Relaxed structures from a DFT study of P on Si's site next to interstitial F in SiC (P63mc)

They can include metastable forms and reference structures, such as a clean host or a free molecule. Learned potentials proposed many of the starting structures, and made any amorphous part.

A periodic cell (C80FPSi79), relaxed in r2SCAN:
161
Lattice="-6.1558 10.6621 0 7.6947 -2.6655 -10.0771 -12.3115 -5.3311 0" pbc="T T T"
Si -1.542 -2.666 -10.068
Si 1.539 -2.663 -10.076
Si -9.232 -0.001 -10.072
Si -3.077 -0.003 -10.074
Si -0.001 0 -10.074
Si -10.771 2.667 -10.071
Si -7.698 2.663 -10.074
Si 1.542 2.665 -10.074
Si -3.077 5.331 -10.074
Si 0.004 5.331 -10.076
C -4.618 -2.583 -8.26
C -6.229 -5.372 -8.248
C -3.007 -5.371 -8.244
C -7.694 -2.665 -8.186
C -1.542 -2.663 -8.181
C 1.536 -2.667 -8.188
C 4.608 -2.681 -8.191
C -9.232 -0.001 -8.185
C -6.161 0.007 -8.181
C -3.074 0.011 -8.18
C -0.005 0.002 -8.186
C 3.06 0.001 -8.19
C -10.773 2.662 -8.189
C -7.689 2.655 -8.186
C -4.615 2.667 -8.189
C -1.539 2.669 -8.189
C 1.539 2.666 -8.186
C -6.138 5.334 -8.189
C -3.075 5.327 -8.189
C -0.001 5.33 -8.189
Si -4.618 -6.202 -7.557
Si -6.127 -3.563 -7.573
Si -3.111 -3.563 -7.571
Si -0.008 -3.551 -7.558
Si -7.698 -0.894 -7.558
Si -4.618 -0.879 -7.59
Si -1.54 -0.891 -7.556
Si 1.532 -0.887 -7.56
Si 4.597 -0.898 -7.58
Si -9.24 1.779 -7.557
Si -6.157 1.776 -7.561
Si -3.076 1.782 -7.56
Si 0.001 1.779 -7.559
Si 3.084 1.779 -7.559
Si -7.677 4.434 -7.577
Si -4.613 4.444 -7.56
Si -1.537 4.443 -7.559
Si 1.539 4.443 -7.559
Si -3.082 7.104 -7.56
Si 0.003 7.109 -7.559
F -4.619 -4.435 -6.913
C -7.695 -6.211 -5.673
C -9.226 -3.551 -5.659
C -10.775 -0.888 -5.664
C -7.703 -0.88 -5.658
C -1.531 -0.875 -5.658
C 1.539 -0.886 -5.664
C -12.319 1.764 -5.661
C -9.233 1.771 -5.66
C -6.152 1.77 -5.664
C -3.087 1.768 -5.664
C 0.002 1.782 -5.664
C -7.694 4.45 -5.669
C -4.62 4.443 -5.665
C -1.546 4.436 -5.665
C -6.165 7.113 -5.658
C -3.081 7.11 -5.665
C -6.166 -3.483 -5.591
C -3.069 -3.482 -5.589
C -4.619 -0.939 -5.645
C -10.775 4.369 -5.615
Si -9.23 -5.329 -5.041
Si -6.152 -5.349 -5.02
Si -10.771 -2.662 -5.038
P -4.618 -2.653 -5.021
Si -7.719 -2.634 -5.002
Si -1.514 -2.631 -5.001
Si -9.239 0.004 -5.039
Si -6.173 0 -5.031
Si -3.064 -0.001 -5.032
Si 0.009 0.009 -5.039
Si -10.776 2.63 -5.012
Si -7.699 2.666 -5.041
Si -4.619 2.667 -5.039
Si -1.541 2.662 -5.039
Si -9.239 5.313 -5.019
Si -6.158 5.334 -5.039
Si -3.08 5.332 -5.043
Si -0.006 5.324 -5.039
Si -4.617 8 -5.039
Si -1.537 7.999 -5.044
C -9.232 -5.332 -3.152
C -10.773 -2.665 -3.15
C -4.617 -2.659 -3.197
C -12.314 -0.003 -3.151
C -9.235 0 -3.152
C -3.079 0 -3.151
C 0.003 0 -3.154
C -13.85 2.667 -3.155
C -7.696 2.666 -3.15
C -4.621 2.665 -3.154
C -1.543 2.663 -3.153
C -3.082 5.332 -3.159
C -7.708 -2.659 -3.127
C -6.158 0.002 -3.148
C -10.774 2.651 -3.13
C -12.317 5.327 -3.137
C -9.229 5.328 -3.137
C -6.156 5.332 -3.15
C -7.679 8.005 -3.125
C -4.614 7.998 -3.149
Si -10.771 -4.444 -2.521
Si -7.701 -4.443 -2.51
Si -12.314 -1.78 -2.517
Si -9.242 -1.769 -2.509
Si -6.174 -1.767 -2.516
Si -3.059 -1.767 -2.517
Si -13.855 0.889 -2.527
Si -10.772 0.882 -2.513
Si -7.701 0.891 -2.515
Si -4.617 0.893 -2.517
Si -1.533 0.887 -2.521
Si -12.312 3.544 -2.511
Si -9.235 3.545 -2.51
Si -15.386 3.554 -2.518
Si -6.158 3.555 -2.518
Si -3.082 3.557 -2.525
Si -10.773 6.202 -2.522
Si -7.687 6.22 -2.51
Si -4.615 6.22 -2.518
Si -6.142 8.891 -2.504
C -10.771 -4.451 -0.636
C -12.313 -1.78 -0.626
C -9.228 -1.77 -0.628
C -6.147 -1.778 -0.63
C -13.859 0.893 -0.641
C -10.765 0.89 -0.631
C -7.695 0.889 -0.622
C -4.616 0.889 -0.625
C -1.539 0.877 -0.637
C -15.388 3.553 -0.623
C -12.312 3.552 -0.617
C -9.234 3.555 -0.618
C -6.159 3.555 -0.625
C -3.087 3.558 -0.64
C -13.852 6.22 -0.619
C -10.772 6.226 -0.632
C -7.692 6.219 -0.62
C -4.617 6.22 -0.624
C -9.238 8.88 -0.631
C -6.151 8.886 -0.617
Si -10.759 -2.675 -0.014
Si -7.695 -2.663 0
Si -12.314 0.015 -0.028
Si -3.078 -0.001 -0.001
Si -13.854 2.663 0.001
Si -4.619 2.67 -0.002
Si -1.556 2.656 -0.019
Si -12.314 5.331 0
Si -9.231 5.332 0
Si -3.077 5.33 0
